Relaxed structures from a DFT study of S on Zr's site in free-standing monolayer 1T-ZrS2

They can include metastable forms and reference structures, such as a clean host or a free molecule. Learned potentials proposed many of the starting structures, and made any amorphous part.

A slab (S73Zr35, charge +2), relaxed in r2SCAN+rVV10:
108
Lattice="22.0701 0 0 -11.035 19.1132 0 0 0 19" pbc="T T F"
S 1.942 1 7.803
S 3.771 4.298 7.943
S -0.132 4.386 7.885
S 1.878 7.497 8.047
S 5.63 1.061 8.056
S 18.177 4.342 8.068
S -1.907 7.508 8.056
S -3.708 10.641 8.127
S 0.029 10.68 8.115
S -5.517 13.769 8.142
S -7.391 16.843 8.088
S 7.389 4.231 8.198
S 5.547 7.434 8.17
S 16.455 7.458 8.16
S 7.381 10.599 8.244
S 14.673 10.568 8.187
S 3.726 10.661 8.18
S 12.853 13.663 8.179
S -1.802 13.841 8.163
S 1.893 13.857 8.216
S -3.635 17.003 8.176
S 9.228 1.052 8.267
S 12.932 1.059 8.32
S 16.646 1.058 8.308
S 11.032 4.223 8.297
S 14.664 4.237 8.286
S 9.201 7.401 8.261
S 12.833 7.399 8.268
S 11.02 10.562 8.27
S 9.221 13.743 8.272
S 5.578 13.838 8.26
S 11.061 16.94 8.315
S 0.055 17.02 8.256
S 3.75 17.041 8.297
S 7.493 17.059 8.366
S 20.665 1.192 8.654
Zr 1.831 3.134 9.023
Zr 3.678 0.056 9.215
Zr -2.014 3.551 9.406
Zr 0.031 6.437 9.405
Zr 5.489 3.179 9.536
Zr 3.638 6.346 9.53
Zr -3.742 6.526 9.534
Zr -1.818 9.603 9.509
Zr -5.471 15.932 9.545
Zr 5.499 9.513 9.638
Zr -5.522 9.578 9.604
Zr 1.848 9.584 9.552
Zr -7.294 12.655 9.603
Zr -3.646 12.756 9.563
Zr 0.021 12.763 9.608
Zr 13.005 15.672 9.591
Zr -1.811 15.931 9.64
Zr 11.03 0.005 9.723
Zr 9.175 3.165 9.712
Zr 16.506 3.25 9.748
Zr 7.326 6.341 9.654
Zr 11.002 6.339 9.74
Zr 14.671 6.376 9.707
Zr 9.182 9.493 9.718
Zr 12.862 9.502 9.707
Zr 7.334 12.653 9.704
Zr 3.689 12.75 9.656
Zr 1.867 15.935 9.7
Zr 5.547 15.941 9.683
Zr -3.692 19.096 9.681
Zr 14.713 0.016 9.781
Zr 18.381 0.103 9.767
Zr 12.851 3.19 9.76
Zr 11.048 12.618 9.757
Zr 9.164 15.709 9.767
S 11.198 18.323 9.897
S -0.29 1.926 10.315
S 3.464 2.089 10.734
S 1.761 5.148 10.756
S -1.821 5.429 10.947
S -0.001 8.489 10.933
S -5.655 18.07 10.928
S 5.421 5.251 11.006
S 3.631 8.442 11.007
S -3.647 8.543 11.015
S -1.826 11.683 11.007
S 1.845 11.67 11.046
S -3.686 14.863 11.027
S -9.19 17.91 11.02
S 7.246 2.119 11.068
S 18.451 2.276 11.065
S 9.139 5.288 11.143
S 16.594 5.391 11.09
S 7.309 8.451 11.113
S 14.747 8.51 11.111
S 5.503 11.647 11.111
S 12.935 11.645 11.122
S -5.474 11.68 11.051
S -7.287 14.804 11.055
S 11.122 14.79 11.115
S 0.014 14.861 11.09
S 3.732 14.878 11.121
S -1.858 18.036 11.115
S 11.007 2.112 11.174
S 14.738 2.144 11.19
S 12.871 5.316 11.179
S 11.027 8.471 11.164
S 9.185 11.63 11.161
S 7.365 14.819 11.185
S 9.557 17.941 11.162
S 1.879 18.049 11.173
S 5.657 18.091 11.197

A slab (S73Zr35, charge +2), relaxed in r2SCAN+rVV10:
108
Lattice="22.0701 0 0 -11.035 19.1132 0 0 0 19" pbc="T T F"
S 1.69 1.018 7.844
S 5.52 7.407 7.806
S 9.222 7.418 7.84
S -3.703 10.6 7.845
S -0.03 10.606 7.795
S 3.673 10.621 7.772
S 7.381 10.629 7.806
S -5.568 13.807 7.843
S -1.87 13.821 7.79
S 1.834 13.834 7.792
S -3.707 17.032 7.842
S 0.003 17.019 7.84
S 11 17.144 7.841
S 5.433 1.068 7.899
S 9.18 1.063 7.877
S 12.929 1.058 7.93
S 7.329 4.208 7.886
S 11.074 4.218 7.903
S -1.836 7.376 7.931
S 1.79 7.389 7.862
S 12.92 7.415 7.905
S 16.584 7.388 7.935
S 14.705 10.631 7.881
S 11.056 10.662 7.888
S 5.531 13.867 7.859
S 12.826 13.872 7.897
S 3.729 17.016 7.926
S 3.553 4.161 8.018
S 14.817 4.189 8.006
S 9.208 13.955 8.017
S -7.431 17.034 7.955
S 16.766 0.975 8.183
S 18.575 4.107 8.186
S -0.019 4.156 8.22
S 7.428 17.052 8.216
S 20.598 0.851 8.484
S -10.706 18.925 8.737
Zr 3.696 6.406 9.243
Zr 1.837 9.578 9.219
Zr 5.51 9.561 9.22
Zr -3.669 12.739 9.246
Zr -0.002 12.743 9.199
Zr 3.659 12.734 9.217
Zr 7.336 12.709 9.241
Zr -5.488 15.911 9.232
Zr -1.832 15.921 9.244
Zr 7.419 0.019 9.33
Zr 11.07 0.004 9.326
Zr 9.211 3.195 9.328
Zr 7.377 6.375 9.27
Zr 11.059 6.358 9.302
Zr 9.203 9.537 9.27
Zr 12.874 9.54 9.332
Zr 16.567 9.525 9.33
Zr -1.852 9.571 9.285
Zr 14.728 12.679 9.331
Zr 1.82 15.932 9.28
Zr 3.812 0.019 9.391
Zr 14.746 0.016 9.396
Zr 5.51 3.237 9.382
Zr 12.911 3.181 9.386
Zr 14.736 6.342 9.39
Zr 18.395 6.336 9.401
Zr -0.008 6.444 9.409
Zr 10.986 12.723 9.382
Zr 12.925 15.802 9.386
Zr 5.45 15.898 9.403
Zr 16.63 3.141 9.519
Zr 1.799 3.35 9.775
Zr 9.033 15.88 9.773
Zr -1.698 3.256 9.943
Zr 7.366 18.956 9.94
S -9.703 18.344 10.493
S 9.188 5.322 10.736
S 5.52 5.355 10.743
S 3.682 8.531 10.669
S 7.34 8.504 10.683
S 11.02 8.495 10.737
S -5.507 11.708 10.739
S -1.836 11.714 10.685
S 1.822 11.691 10.657
S 5.488 11.66 10.668
S 9.157 11.656 10.742
S -0.026 14.848 10.682
S 3.605 14.801 10.747
S -3.687 14.872 10.69
S -1.857 18.029 10.736
S 7.36 2.115 10.767
S 11.024 2.109 10.773
S 12.864 5.314 10.796
S -3.665 8.542 10.774
S 14.72 8.512 10.777
S 0.021 8.591 10.751
S 12.882 11.683 10.768
S -7.346 14.896 10.777
S -5.537 18.026 10.778
S 1.805 18.017 10.769
S 3.727 2.055 10.864
S 14.696 2.097 10.871
S 16.566 5.336 10.874
S 1.904 5.504 10.919
S 7.219 14.713 10.916
S 11.119 14.86 10.86
S -1.813 5.5 11.008
S 5.365 17.933 11.003
S 18.406 2.115 11.107
S 0.13 2.312 11.228
S 9.096 17.845 11.226

A slab (S73Zr35), relaxed in r2SCAN+rVV10:
108
Lattice="22.0701 0 0 -11.035 19.1132 0 0 0 19" pbc="T T F"
S 12.885 7.44 7.849
S -3.684 10.616 7.842
S -0.003 10.601 7.832
S 3.678 10.616 7.845
S -1.855 13.81 7.833
S 1.851 13.81 7.835
S -0.002 16.99 7.846
S 9.163 1.049 7.87
S 12.904 1.048 7.871
S 7.293 4.211 7.902
S 11.033 4.23 7.85
S 14.773 4.209 7.902
S -1.818 7.386 7.907
S 1.812 7.386 7.908
S 5.49 7.41 7.869
S 9.179 7.44 7.851
S 16.575 7.409 7.867
S 14.704 10.65 7.868
S 7.359 10.651 7.872
S 11.031 10.69 7.903
S -5.547 13.846 7.909
S 5.541 13.846 7.914
S -3.732 16.988 7.909
S 3.727 16.988 7.913
S 5.356 0.996 8.064
S 16.708 0.995 8.067
S 3.54 4.14 8.064
S 18.523 4.138 8.064
S 9.216 13.971 8.068
S 12.846 13.972 8.065
S 1.647 0.951 8.235
S 20.417 0.951 8.234
S -0.003 4.155 8.18
S -7.438 17.032 8.181
S 7.43 17.032 8.183
S 11.032 17.207 8.234
S 22.066 -0.002 9.16
Zr -0.003 12.74 9.246
Zr 7.343 0.013 9.331
Zr 14.721 0.012 9.335
Zr 9.183 3.184 9.3
Zr 12.883 3.183 9.3
Zr 3.682 6.352 9.33
Zr 7.348 6.361 9.3
Zr 11.033 6.37 9.261
Zr 14.716 6.36 9.297
Zr 18.381 6.352 9.329
Zr -5.518 9.556 9.296
Zr -1.847 9.557 9.287
Zr 1.84 9.557 9.289
Zr 5.512 9.556 9.3
Zr 9.198 9.565 9.301
Zr 12.866 9.565 9.299
Zr -3.681 12.735 9.289
Zr 3.675 12.734 9.292
Zr 7.371 12.742 9.336
Zr 14.692 12.743 9.331
Zr -1.837 15.928 9.29
Zr 1.831 15.928 9.293
Zr -0.003 19.109 9.3
Zr 5.475 3.161 9.403
Zr 16.589 3.16 9.405
Zr -0.003 6.395 9.41
Zr 11.032 12.787 9.407
Zr -5.498 15.913 9.412
Zr 5.491 15.912 9.418
Zr -1.771 3.229 9.791
Zr 1.764 3.229 9.791
Zr -9.123 15.965 9.791
Zr 9.117 15.966 9.791
Zr -7.356 19.026 9.791
Zr 7.35 19.026 9.792
S 11.033 2.121 10.728
S 9.202 5.313 10.723
S 12.864 5.313 10.722
S -3.684 8.516 10.738
S 3.677 8.516 10.74
S 7.353 8.494 10.729
S 11.033 8.484 10.723
S 14.712 8.494 10.726
S -5.501 11.665 10.739
S -1.829 11.685 10.712
S 1.822 11.685 10.714
S 5.495 11.664 10.743
S -0.003 14.848 10.715
S -1.821 18.04 10.741
S 1.815 18.04 10.743
S 7.387 2.12 10.785
S 14.678 2.12 10.787
S 5.529 5.337 10.785
S 16.535 5.338 10.784
S -0.004 8.561 10.77
S 9.175 11.651 10.788
S 12.891 11.651 10.786
S -3.622 14.829 10.772
S 3.616 14.829 10.776
S -1.865 5.459 10.935
S 1.858 5.459 10.935
S -7.24 14.769 10.936
S 7.236 14.77 10.94
S -5.378 17.994 10.936
S 5.374 17.994 10.94
S 3.737 2.158 11.018
S 18.328 2.157 11.019
S 11.033 14.795 11.02
S -0.003 2.255 11.168
S -9.083 17.984 11.168
S 9.081 17.985 11.168

A slab (S73Zr35), relaxed in r2SCAN+rVV10:
108
Lattice="22.0701 0 0 -11.035 19.1132 0 0 0 19" pbc="T T F"
S -3.678 10.617 7.845
S 0.003 10.603 7.836
S 3.684 10.616 7.85
S -1.85 13.811 7.835
S 1.855 13.811 7.836
S 0.002 16.992 7.847
S 9.167 1.05 7.875
S 12.906 1.05 7.873
S 7.297 4.212 7.91
S 11.036 4.231 7.856
S 14.776 4.211 7.905
S -1.812 7.389 7.91
S 1.819 7.389 7.914
S 5.495 7.411 7.878
S 9.183 7.44 7.858
S 12.888 7.44 7.854
S 16.579 7.411 7.87
S 7.364 10.649 7.876
S 14.709 10.65 7.871
S 11.036 10.688 7.907
S -5.541 13.846 7.91
S 5.545 13.845 7.912
S -3.726 16.99 7.912
S 3.73 16.989 7.911
S 5.363 0.999 8.068
S 16.711 0.997 8.064
S 3.548 4.144 8.069
S 18.527 4.142 8.063
S 9.221 13.97 8.066
S 12.852 13.97 8.065
S 1.652 0.952 8.231
S 20.423 0.952 8.229
S 0.003 4.16 8.179
S -7.43 17.033 8.179
S 7.434 17.032 8.178
S 11.037 17.208 8.23
S 0.003 -0.001 9.156
Zr 0.003 12.741 9.25
Zr 7.348 0.013 9.337
Zr 14.726 0.014 9.334
Zr 9.186 3.184 9.307
Zr 12.886 3.184 9.304
Zr 3.688 6.355 9.34
Zr 7.353 6.361 9.309
Zr 11.037 6.37 9.268
Zr 14.721 6.362 9.301
Zr 18.387 6.353 9.332
Zr -5.512 9.556 9.299
Zr -1.841 9.559 9.291
Zr 1.845 9.559 9.294
Zr 5.517 9.558 9.306
Zr 9.202 9.565 9.307
Zr 12.871 9.566 9.303
Zr -3.675 12.736 9.291
Zr 3.68 12.736 9.294
Zr 7.376 12.743 9.337
Zr 14.699 12.742 9.333
Zr -1.831 15.929 9.293
Zr 1.837 15.929 9.293
Zr 0.002 19.11 9.303
Zr 5.479 3.161 9.411
Zr 16.593 3.163 9.404
Zr 0.002 6.397 9.413
Zr 11.037 12.787 9.407
Zr -5.491 15.914 9.412
Zr 5.497 15.914 9.412
Zr -1.765 3.23 9.787
Zr 1.769 3.232 9.788
Zr -9.117 15.965 9.786
Zr 9.123 15.967 9.787
Zr -7.352 19.027 9.788
Zr 7.356 19.028 9.787
S 11.038 2.121 10.734
S 9.207 5.313 10.731
S 12.869 5.314 10.727
S -3.678 8.518 10.741
S 3.681 8.519 10.748
S 7.357 8.496 10.737
S 11.038 8.485 10.729
S 14.718 8.495 10.73
S -5.496 11.666 10.741
S -1.824 11.687 10.716
S 1.827 11.688 10.718
S 5.499 11.668 10.747
S 0.002 14.85 10.717
S -1.816 18.039 10.745
S 1.821 18.04 10.744
S 7.392 2.119 10.792
S 14.684 2.12 10.787
S 5.533 5.338 10.793
S 16.541 5.338 10.786
S 0.001 8.563 10.774
S 9.18 11.654 10.79
S 12.896 11.653 10.788
S -3.617 14.83 10.774
S 3.621 14.831 10.775
S -1.86 5.459 10.935
S 1.861 5.458 10.939
S -7.236 14.771 10.936
S 7.24 14.772 10.937
S -5.376 17.993 10.937
S 5.379 17.995 10.936
S 3.739 2.156 11.02
S 18.334 2.158 11.016
S 11.037 14.797 11.017
S 0.001 2.256 11.165
S -9.079 17.983 11.165
S 9.083 17.984 11.164

A slab (S73Zr35, charge +1, net moment 1 μB), relaxed in r2SCAN+rVV10:
108
Lattice="22.0701 0 0 -11.035 19.1132 0 0 0 19" pbc="T T F"
S 11.037 4.228 7.837
S 9.183 7.441 7.836
S 12.892 7.441 7.836
S -3.678 10.618 7.833
S 0.002 10.602 7.82
S 3.682 10.618 7.831
S -1.852 13.813 7.823
S 1.856 13.813 7.822
S 0.002 16.99 7.836
S 9.162 1.045 7.865
S 12.911 1.046 7.864
S 7.292 4.207 7.896
S 14.783 4.207 7.896
S -1.811 7.383 7.907
S 1.815 7.383 7.907
S 5.489 7.409 7.861
S 16.585 7.409 7.861
S 7.364 10.656 7.861
S 11.037 10.696 7.896
S 14.711 10.657 7.863
S -5.545 13.852 7.911
S 5.549 13.852 7.908
S -3.732 16.99 7.912
S 3.736 16.99 7.91
S 5.359 0.994 8.072
S 16.716 0.995 8.071
S 3.543 4.14 8.07
S 18.531 4.139 8.069
S 9.222 13.976 8.071
S 12.853 13.976 8.072
S 1.651 0.951 8.245
S 20.423 0.95 8.244
S 0.002 4.157 8.186
S -7.432 17.033 8.19
S 7.436 17.034 8.188
S 11.037 17.208 8.245
S 0.002 -0.001 9.175
Zr 11.037 6.37 9.245
Zr 0.002 12.742 9.234
Zr 7.348 0.013 9.339
Zr 11.037 -0.001 9.288
Zr 14.726 0.013 9.336
Zr 9.188 3.185 9.288
Zr 12.887 3.185 9.287
Zr 3.687 6.354 9.334
Zr 7.354 6.361 9.286
Zr 14.721 6.361 9.285
Zr 18.387 6.354 9.333
Zr -5.515 9.556 9.285
Zr -1.842 9.558 9.277
Zr 1.846 9.558 9.277
Zr 5.519 9.556 9.284
Zr 9.203 9.565 9.286
Zr 12.871 9.565 9.286
Zr -3.677 12.736 9.28
Zr 3.681 12.736 9.278
Zr 7.376 12.744 9.334
Zr 14.698 12.744 9.337
Zr -1.833 15.93 9.282
Zr 1.837 15.93 9.281
Zr 5.481 3.162 9.41
Zr 16.594 3.162 9.409
Zr 0.002 6.396 9.418
Zr 11.037 12.787 9.41
Zr -5.493 15.914 9.424
Zr 5.497 15.914 9.421
Zr -1.767 3.23 9.797
Zr 1.771 3.23 9.798
Zr -9.12 15.965 9.801
Zr 9.123 15.965 9.8
Zr -7.351 19.029 9.801
Zr 7.355 19.029 9.8
S 11.038 2.122 10.719
S 9.208 5.315 10.71
S 12.867 5.315 10.71
S -3.678 8.523 10.734
S 3.682 8.523 10.733
S 7.357 8.495 10.716
S 11.037 8.483 10.71
S 14.717 8.495 10.716
S -5.491 11.662 10.736
S -1.822 11.687 10.704
S 1.827 11.687 10.704
S 5.495 11.663 10.734
S 0.003 14.847 10.706
S -1.811 18.038 10.739
S 1.816 18.038 10.737
S 7.398 2.124 10.785
S 14.677 2.123 10.784
S 5.539 5.343 10.783
S 16.536 5.343 10.783
S 0.002 8.571 10.766
S 9.178 11.646 10.783
S 12.895 11.645 10.784
S -3.61 14.826 10.771
S 3.615 14.826 10.769
S -1.86 5.464 10.94
S 1.864 5.464 10.941
S -7.233 14.767 10.945
S 7.236 14.767 10.943
S -5.37 17.994 10.945
S 5.373 17.993 10.943
S 3.744 2.161 11.026
S 18.33 2.161 11.025
S 11.036 14.79 11.027
S 0.002 2.262 11.178
S -9.076 17.982 11.179
S 9.078 17.981 11.18

A slab (S73Zr35, charge +1, net moment 1 μB), relaxed in r2SCAN+rVV10:
108
Lattice="22.0701 0 0 -11.035 19.1132 0 0 0 19" pbc="T T F"
S 5.508 1.059 7.904
S 9.202 1.064 7.909
S 7.338 4.222 7.911
S 11.056 4.234 7.939
S 1.789 7.396 7.915
S 5.505 7.415 7.864
S 9.205 7.428 7.886
S 12.895 7.422 7.94
S -3.682 10.592 7.901
S -0.014 10.602 7.879
S 3.671 10.623 7.862
S 7.366 10.638 7.866
S 11.047 10.648 7.914
S 14.713 10.611 7.912
S -5.525 13.778 7.881
S -1.837 13.802 7.864
S 1.847 13.824 7.88
S 12.869 13.812 7.909
S 5.525 13.865 7.919
S -7.365 16.991 7.942
S -3.661 17.006 7.879
S 0.022 17.004 7.901
S 1.718 0.925 8.031
S 12.915 1.069 7.975
S 3.57 4.157 7.997
S 14.765 4.217 8.041
S -1.855 7.385 7.978
S 16.564 7.394 7.976
S 9.22 13.942 8.004
S 3.714 17.025 7.98
S 11.09 17.156 8.035
S 18.434 4.169 8.149
S 16.646 1.062 8.151
S -0.046 4.181 8.152
S 7.394 17.061 8.159
S 20.12 1.124 8.262
S -10.587 18.852 9.205
Zr 3.672 6.37 9.288
Zr 7.357 6.374 9.312
Zr 1.839 9.556 9.311
Zr 5.507 9.562 9.295
Zr 9.193 9.553 9.314
Zr -3.652 12.726 9.311
Zr 0.016 12.733 9.297
Zr 3.679 12.742 9.313
Zr 7.354 12.747 9.292
Zr -5.461 15.895 9.266
Zr -1.812 15.912 9.31
Zr 7.432 0.008 9.355
Zr 11.07 0.001 9.365
Zr 5.499 3.216 9.38
Zr 9.197 3.195 9.361
Zr 12.877 3.191 9.425
Zr -0.022 6.387 9.436
Zr 11.037 6.369 9.352
Zr 14.709 6.366 9.426
Zr 16.567 9.525 9.367
Zr -1.839 9.554 9.355
Zr 12.865 9.55 9.364
Zr 10.999 12.741 9.386
Zr 14.743 12.673 9.359
Zr -9.103 15.78 9.387
Zr 1.842 15.928 9.356
Zr 5.494 15.938 9.441
Zr -7.184 19.105 9.382
Zr 14.735 0.013 9.46
Zr 18.389 6.348 9.461
Zr 16.556 3.184 9.582
Zr 1.757 3.24 9.662
Zr 9.107 15.969 9.672
Zr -1.819 3.197 9.786
Zr 7.36 19.089 9.794
S 3.687 8.495 10.737
S 7.345 8.5 10.74
S 1.84 11.679 10.747
S 5.52 11.67 10.739
S -3.666 14.859 10.747
S -9.312 18.118 10.722
S 7.357 2.112 10.79
S 11.006 2.114 10.816
S 5.509 5.327 10.77
S 9.173 5.32 10.779
S 12.84 5.328 10.841
S -3.678 8.546 10.831
S 0.018 8.547 10.808
S 11.013 8.506 10.781
S 14.707 8.523 10.818
S -5.499 11.693 10.786
S -1.828 11.698 10.763
S 9.175 11.675 10.775
S 12.885 11.684 10.795
S -0.01 14.847 10.763
S 3.64 14.822 10.811
S -7.302 14.861 10.802
S -5.487 18.007 10.799
S -1.842 18.029 10.783
S 1.795 18.025 10.831
S 3.727 2.057 10.85
S 14.652 2.114 10.927
S 1.876 5.395 10.898
S 16.529 5.367 10.927
S 7.299 14.789 10.905
S 11.118 14.854 10.857
S 0.029 2.145 11.017
S -1.841 5.448 10.99
S 5.396 17.983 10.993
S 9.191 18.01 11.028
S 18.325 2.164 11.138

A slab (S73Zr35, charge +2), relaxed in HSE06:
108
Lattice="22.0655 0 0 -11.0328 19.1093 0 0 0 19" pbc="T T F"
S 1.957 0.994 7.813
S -0.113 4.38 7.844
S 3.774 4.289 7.939
S 18.162 4.343 8.013
S -1.901 7.508 8.014
S 1.887 7.496 8.022
S 5.629 1.052 8.069
S 16.449 7.464 8.12
S -3.71 10.646 8.106
S 0.033 10.68 8.092
S -7.399 16.832 8.125
S 7.383 4.224 8.19
S 14.653 4.234 8.245
S 5.547 7.43 8.156
S 9.196 7.401 8.247
S 12.824 7.404 8.244
S 7.382 10.598 8.239
S 14.665 10.574 8.18
S 3.729 10.658 8.167
S 12.849 13.663 8.206
S -5.522 13.769 8.154
S -1.805 13.84 8.159
S 1.894 13.851 8.207
S -3.64 16.995 8.19
S 9.219 1.045 8.264
S 16.64 1.043 8.279
S 12.925 1.051 8.3
S 11.022 4.22 8.275
S 11.017 10.566 8.273
S 9.226 13.74 8.291
S 5.583 13.832 8.26
S 0.05 17.01 8.252
S 3.75 17.029 8.289
S 11.063 16.934 8.367
S 7.507 17.04 8.383
S 20.671 1.18 8.648
Zr 1.831 3.121 9.014
Zr 3.68 0.056 9.231
Zr -2.008 3.554 9.326
Zr 0.03 6.438 9.36
Zr 5.488 3.176 9.529
Zr 3.634 6.336 9.508
Zr -3.742 6.526 9.479
Zr -1.816 9.601 9.465
Zr 1.85 9.579 9.524
Zr 7.324 6.335 9.633
Zr 5.495 9.501 9.619
Zr -5.52 9.572 9.571
Zr -7.288 12.642 9.609
Zr 3.689 12.744 9.641
Zr -3.642 12.751 9.552
Zr 0.023 12.758 9.588
Zr 13.009 15.65 9.633
Zr -5.468 15.926 9.558
Zr -1.81 15.924 9.639
Zr 11.026 0.002 9.705
Zr 18.365 0.111 9.741
Zr 9.173 3.161 9.694
Zr 12.85 3.186 9.723
Zr 16.504 3.252 9.691
Zr 11 6.33 9.711
Zr 14.667 6.372 9.656
Zr 9.18 9.482 9.707
Zr 12.86 9.493 9.695
Zr 7.329 12.634 9.702
Zr 1.868 15.929 9.687
Zr 5.548 15.934 9.675
Zr -3.692 19.09 9.687
Zr 14.705 0.015 9.757
Zr 11.047 12.603 9.772
Zr 9.157 15.684 9.795
S 11.186 18.302 9.935
S -0.315 1.947 10.297
S 3.463 2.096 10.728
S 1.754 5.151 10.721
S -1.826 5.42 10.877
S -0.006 8.479 10.887
S -5.647 18.066 10.933
S 18.448 2.29 11.004
S 5.419 5.254 10.984
S 16.594 5.388 11.029
S 3.627 8.438 10.977
S -3.644 8.528 10.964
S -5.467 11.66 11.034
S -1.822 11.665 10.976
S 1.843 11.66 11.018
S -3.679 14.848 11.021
S -9.198 17.895 11.044
S 7.251 2.124 11.056
S 11.011 2.114 11.143
S 14.739 2.151 11.142
S 9.141 5.288 11.114
S 12.875 5.313 11.134
S 7.305 8.443 11.089
S 11.026 8.459 11.14
S 14.751 8.494 11.072
S 5.497 11.636 11.093
S 12.937 11.625 11.118
S -7.275 14.786 11.073
S 0.018 14.848 11.071
S 11.116 14.771 11.135
S 3.73 14.87 11.101
S -1.849 18.03 11.104
S 1.881 18.045 11.147
S 9.177 11.614 11.155
S 7.349 14.806 11.187
S 9.565 17.927 11.18
S 5.652 18.097 11.169

A slab (S73Zr35, charge +1, net moment 1 μB), relaxed in HSE06:
108
Lattice="22.0655 0 0 -11.0328 19.1093 0 0 0 19" pbc="T T F"
S 5.514 1.06 7.908
S 9.202 1.066 7.919
S 7.338 4.22 7.918
S 1.787 7.396 7.913
S 5.505 7.414 7.865
S 9.206 7.424 7.891
S -3.685 10.589 7.906
S -0.017 10.601 7.878
S 3.67 10.621 7.859
S 7.365 10.634 7.866
S 11.047 10.644 7.919
S 14.71 10.607 7.92
S -5.524 13.775 7.885
S -1.838 13.801 7.865
S 1.844 13.823 7.878
S 12.871 13.804 7.908
S 5.522 13.863 7.914
S -7.356 16.986 7.946
S -3.658 17.006 7.885
S 0.02 17.006 7.906
S 1.73 0.913 8.018
S 12.908 1.072 7.984
S 3.57 4.159 8.003
S 11.054 4.234 7.951
S -1.857 7.384 7.98
S 12.893 7.42 7.951
S 16.558 7.395 7.984
S 9.216 13.938 8.004
S 3.71 17.025 7.981
S 11.107 17.153 8.019
S 14.762 4.217 8.054
S 16.645 1.059 8.167
S -0.053 4.18 8.161
S 18.438 4.166 8.166
S 7.387 17.064 8.163
S 20.098 1.135 8.262
S -10.57 18.842 9.165
Zr 3.67 6.37 9.281
Zr 7.356 6.375 9.307
Zr 1.839 9.556 9.302
Zr 5.505 9.561 9.287
Zr 9.19 9.551 9.308
Zr -3.649 12.722 9.305
Zr 0.016 12.73 9.288
Zr 3.677 12.739 9.302
Zr 7.351 12.745 9.282
Zr -5.454 15.889 9.264
Zr -1.81 15.909 9.306
Zr 7.44 0.01 9.357
Zr 11.071 0.003 9.372
Zr 5.497 3.22 9.379
Zr 9.195 3.197 9.367
Zr 12.875 3.192 9.432
Zr -0.022 6.392 9.429
Zr 11.035 6.368 9.355
Zr 14.706 6.363 9.432
Zr 12.862 9.547 9.367
Zr 16.565 9.52 9.372
Zr -1.839 9.554 9.35
Zr 10.992 12.738 9.38
Zr 14.744 12.661 9.358
Zr -9.092 15.763 9.376
Zr 1.84 15.926 9.35
Zr 5.486 15.932 9.43
Zr -7.165 19.101 9.375
Zr 14.729 0.017 9.457
Zr 18.382 6.346 9.458
Zr 16.555 3.181 9.584
Zr 1.748 3.246 9.662
Zr 9.095 15.972 9.665
Zr -1.815 3.21 9.812
Zr 7.347 19.076 9.815
S 3.684 8.496 10.722
S 7.342 8.5 10.727
S -1.826 11.697 10.75
S 1.839 11.678 10.731
S 5.517 11.67 10.722
S -0.01 14.843 10.75
S -3.663 14.855 10.736
S -9.332 18.128 10.687
S 3.725 2.054 10.833
S 7.354 2.113 10.784
S 11.003 2.115 10.815
S 5.506 5.33 10.76
S 9.169 5.323 10.774
S 12.837 5.328 10.839
S -3.675 8.546 10.824
S 0.019 8.549 10.795
S 11.007 8.507 10.774
S 14.703 8.523 10.815
S -5.496 11.693 10.779
S 9.17 11.675 10.76
S 12.88 11.684 10.785
S 3.638 14.818 10.795
S -7.3 14.858 10.792
S 11.117 14.856 10.834
S -5.484 18.002 10.792
S -1.842 18.023 10.778
S 1.794 18.019 10.824
S 14.649 2.112 10.923
S 1.874 5.401 10.886
S 16.528 5.367 10.923
S 7.292 14.784 10.887
S 0.035 2.165 11.017
S -1.84 5.461 10.987
S 5.383 17.972 10.987
S 9.175 17.994 11.021
S 18.322 2.163 11.141
